Relaxed crystal structures

AgMgInTe3 (Cm), relaxed in r2SCAN+rVV10:
{"group": "Cm", "cell": {"a": 15.11, "b": 4.559, "c": 6.458, "beta": 115.48}, "sites": [["Ag", "2a", 0, 0, 0], ["Mg", "2a", 0.3355, 0, 0.3315], ["In", "2a", 0.6641, 0, 0.6445], ["Te", "2a", 0.166, 0, 0.9113], ["Te", "2a", 0.497, 0, 0.2373], ["Te", "2a", 0.8346, 0, 0.5767]]}

K2MgGeTe4 (I-42m), relaxed in r2SCAN+rVV10:
{"group": "I-42m", "cell": {"a": 8.544, "c": 7.133}, "sites": [["K", "4c", 0, 0.5, 0], ["Mg", "2a", 0, 0, 0], ["Ge", "2b", 0, 0, 0.5], ["Te", "8i", 0.1695, 0.1695, 0.2725]]}

Rb2MgGeTe4 (I-42m), relaxed in r2SCAN+rVV10:
{"group": "I-42m", "cell": {"a": 8.783, "c": 7.182}, "sites": [["Rb", "4c", 0, 0.5, 0], ["Mg", "2a", 0, 0, 0], ["Ge", "2b", 0, 0, 0.5], ["Te", "8i", 0.1643, 0.1643, 0.2723]]}
